Relaxed crystal structures

TlPSe2S (Immm), relaxed in HSE06:
{"group": "Immm", "cell": {"a": 7.392, "b": 8.528, "c": 9.319}, "sites": [["Tl", "4g", 0, 0.2461, 0], ["P", "4i", 0, 0, 0.342], ["Se", "8m", 0.2436, 0, 0.2197], ["S", "4h", 0, 0.1806, 0.5]]}

Cd4TeSe2S (I-42m), relaxed in HSE06:
{"group": "I-42m", "cell": {"a": 6.187, "c": 12.321}, "sites": [["Cd", "8i", 0.2325, 0.2325, 0.6263], ["Te", "2a", 0, 0, 0], ["Se", "4d", 0, 0.5, 0.25], ["S", "2b", 0, 0, 0.5]]}

Mg3SeS2 (Cmc21), relaxed in HSE06:
{"group": "Cmc2_1", "cell": {"a": 12.285, "b": 7.085, "c": 6.568}, "sites": [["Mg", "8b", 0.1724, 0.1609, 0], ["Mg", "4a", 0, 0.3221, 0.4821], ["Se", "4a", 0, 0.3293, 0.8744], ["S", "8b", 0.1686, 0.1651, 0.3744]]}
